Relaxed point defects in Al3Li3Sb2As4K6 (C2/c)

Each is one defect in a periodic cell, named by the atoms that it adds and removes. Nearby atoms may have rearranged, and its site needn't be the most stable one. Unless it was free, the lattice is the bulk crystal's, which may come from another functional.

One As vacancy (Al18As23K36Li18Sb12, charge -2, atomic moments summing to 0.4 μB), relaxed in HSE06:
107
Lattice="-8.2831 9.6274 0.0018 -8.2831 -9.6274 0.0018 -7.4926 0 17.749" pbc="T T T"
Sb -6.895 -1.745 0.593
Sb -15.208 1.468 0.593
Sb -6.912 4.653 0.615
K -5.81 -4.945 1.005
K -14.108 -1.737 1.006
K -5.818 1.463 0.987
Li -8.939 -6.417 1.59
Al -8.949 -3.186 1.591
Al -17.231 -0.003 1.588
Li -8.939 -0.005 1.589
Al -8.951 3.186 1.599
Li -8.943 6.402 1.592
K -11.948 -4.934 2.012
K -3.661 -1.745 2.026
K -11.955 1.462 2.006
As -10.802 -1.757 2.45
As -2.509 1.434 2.453
As -10.805 4.631 2.46
As -8.285 -4.615 3.52
As -16.571 -1.428 3.523
As -8.306 1.763 3.523
K -7.084 -1.446 4.127
K -15.4 1.752 4.087
K -7.11 4.922 4.099
Al -10.164 -9.616 4.443
Li -10.164 -6.414 4.43
Al -10.162 -3.176 4.422
Li -10.167 -0.005 4.425
Al -10.172 3.198 4.427
Li -10.162 6.413 4.439
K -4.953 1.743 4.673
K -13.226 -1.457 4.778
K -13.202 4.967 4.803
As -12.034 -4.595 5.299
As -3.727 -1.431 5.344
As -12.055 1.77 5.336
As -9.521 -1.761 6.391
As -17.813 1.453 6.385
As -9.537 4.628 6.378
K -8.363 -4.93 6.846
K -8.385 1.463 6.83
K -16.665 -1.72 6.85
Li -11.443 -6.419 7.2
Al -11.368 -3.201 7.255
Li -11.379 -0.01 7.28
Al -3.138 0.035 7.306
Al -11.378 3.205 7.269
Li -11.351 6.424 7.29
K -14.561 -4.923 7.835
K -14.5 1.474 7.876
K -6.159 -1.682 7.966
Sb -5.224 1.546 8.052
Sb -13.407 -1.756 8.297
Sb -13.398 4.67 8.287
Sb -10.658 -4.699 9.404
Sb -18.921 -1.479 9.424
Sb -10.65 1.733 9.437
K -17.805 1.698 9.809
K -9.519 -1.502 9.887
K -9.571 4.946 9.892
Li -12.669 -6.519 10.253
Al -12.683 -3.262 10.462
Li -12.675 -0.015 10.464
Al -12.673 3.21 10.469
Li -12.692 6.491 10.474
Al -12.629 -9.334 10.623
K -15.709 -1.513 10.905
K -7.39 1.68 10.873
K -15.696 4.944 10.918
As -14.503 1.771 11.345
As -14.476 -4.743 11.372
As -6.232 -1.429 11.357
As -12.036 -1.821 12.39
As -12.021 4.643 12.394
K -10.842 -4.998 12.928
K -19.24 -1.567 12.923
K -10.854 1.456 12.953
Al -13.829 -9.493 13.324
Al -13.885 -3.274 13.325
Li -13.893 -0.019 13.304
Al -13.873 3.214 13.316
Li -13.911 6.488 13.324
Li -13.975 -6.536 13.407
K -16.991 -4.963 13.664
K -8.63 -1.723 13.657
K -16.871 1.482 13.672
As -15.756 -1.823 14.227
As -7.659 1.459 14.293
As -15.722 4.643 14.252
As -13.257 -4.685 15.305
As -13.267 1.758 15.288
As -21.58 -1.484 15.377
K -12.104 -1.493 15.714
K -20.382 1.679 15.744
K -12.126 4.971 15.719
Al -6.851 -0.01 16.131
Li -15.172 -6.444 16.17
Al -15.1 -3.239 16.162
Li -15.12 -0.025 16.155
Al -15.104 3.199 16.166
Li -15.108 6.406 16.193
K -18.279 -1.48 16.697
K -18.245 4.901 16.691
K -10.003 1.722 16.755
Sb -17.157 -4.667 17.187
Sb -8.876 -1.489 17.181
Sb -17.139 1.721 17.177

One As vacancy (Al18As23K36Li18Sb12, charge -3), relaxed in HSE06:
107
Lattice="-8.2831 9.6274 0.0018 -8.2831 -9.6274 0.0018 -7.4926 0 17.749" pbc="T T T"
Sb -6.882 -1.727 0.61
Sb -15.199 1.474 0.595
Sb -6.9 4.655 0.623
K -5.799 -4.939 0.999
K -14.095 -1.731 1.005
K -5.815 1.471 0.989
Li -8.934 -6.414 1.591
Al -8.939 -3.178 1.586
Al -17.223 0.001 1.593
Li -8.925 0.007 1.598
Al -8.938 3.187 1.609
Li -8.933 6.4 1.6
K -11.937 -4.927 2.013
K -3.651 -1.742 2.035
K -11.948 1.475 2.002
As -10.793 -1.746 2.445
As -2.501 1.437 2.458
As -10.794 4.642 2.47
As -8.281 -4.61 3.52
As -16.564 -1.423 3.532
As -8.296 1.768 3.542
K -7.074 -1.44 4.137
K -15.396 1.758 4.094
K -7.098 4.923 4.115
Li -10.16 -6.406 4.437
Al -10.158 -3.164 4.42
Li -10.161 0.007 4.422
Al -10.165 3.205 4.435
Li -10.153 6.416 4.449
Al -10.159 -9.61 4.453
K -4.947 1.747 4.677
K -13.223 -1.448 4.78
K -13.198 4.969 4.805
As -12.028 -4.584 5.291
As -3.721 -1.426 5.35
As -12.052 1.77 5.328
As -9.518 -1.744 6.381
As -17.813 1.459 6.393
As -9.536 4.637 6.388
K -8.384 1.468 6.835
K -8.371 -4.915 6.854
K -16.672 -1.715 6.87
Li -11.449 -6.411 7.206
Al -11.366 -3.188 7.257
Li -11.383 -0.008 7.276
Al -3.149 0.045 7.319
Al -11.381 3.205 7.269
Li -11.355 6.425 7.298
K -14.559 -4.909 7.857
K -14.505 1.472 7.888
K -6.159 -1.671 7.986
Sb -5.231 1.557 8.052
Sb -13.413 -1.752 8.303
Sb -13.402 4.673 8.282
Sb -10.665 -4.699 9.393
Sb -18.949 -1.471 9.436
Sb -10.651 1.725 9.429
K -17.83 1.693 9.834
K -9.538 -1.513 9.886
K -9.584 4.954 9.899
Li -12.661 -6.519 10.285
Al -12.697 -3.279 10.464
Li -12.684 -0.013 10.467
Al -12.672 3.215 10.469
Li -12.717 6.477 10.484
Al -12.67 -9.329 10.681
K -15.725 -1.503 10.919
K -7.406 1.665 10.875
K -15.73 4.911 10.924
As -6.281 -1.482 11.349
As -14.501 1.782 11.348
As -14.502 -4.747 11.379
As -12.048 -1.823 12.392
As -12.012 4.642 12.397
K -10.797 -4.991 12.94
K -19.231 -1.563 12.935
K -10.861 1.452 12.947
Al -13.852 -9.53 13.3
Al -13.886 -3.291 13.332
Li -13.907 -0.018 13.308
Al -13.866 3.221 13.322
Li -13.916 6.475 13.32
Li -13.92 -6.539 13.379
K -16.981 -4.967 13.669
K -8.637 -1.733 13.662
K -16.909 1.505 13.662
As -15.748 -1.833 14.241
As -7.64 1.459 14.291
As -15.691 4.655 14.269
As -13.239 -4.694 15.313
As -13.259 1.757 15.292
As -21.58 -1.485 15.38
K -12.11 -1.502 15.714
K -20.365 1.669 15.712
K -12.118 4.975 15.718
Al -6.844 -0.006 16.133
Li -15.156 -6.442 16.162
Al -15.084 -3.247 16.174
Li -15.121 -0.021 16.154
Al -15.096 3.202 16.173
Li -15.092 6.405 16.203
K -18.266 -1.473 16.687
K -18.231 4.885 16.681
K -9.997 1.717 16.759
Sb -17.153 -4.676 17.192
Sb -8.874 -1.494 17.188
Sb -17.13 1.727 17.196
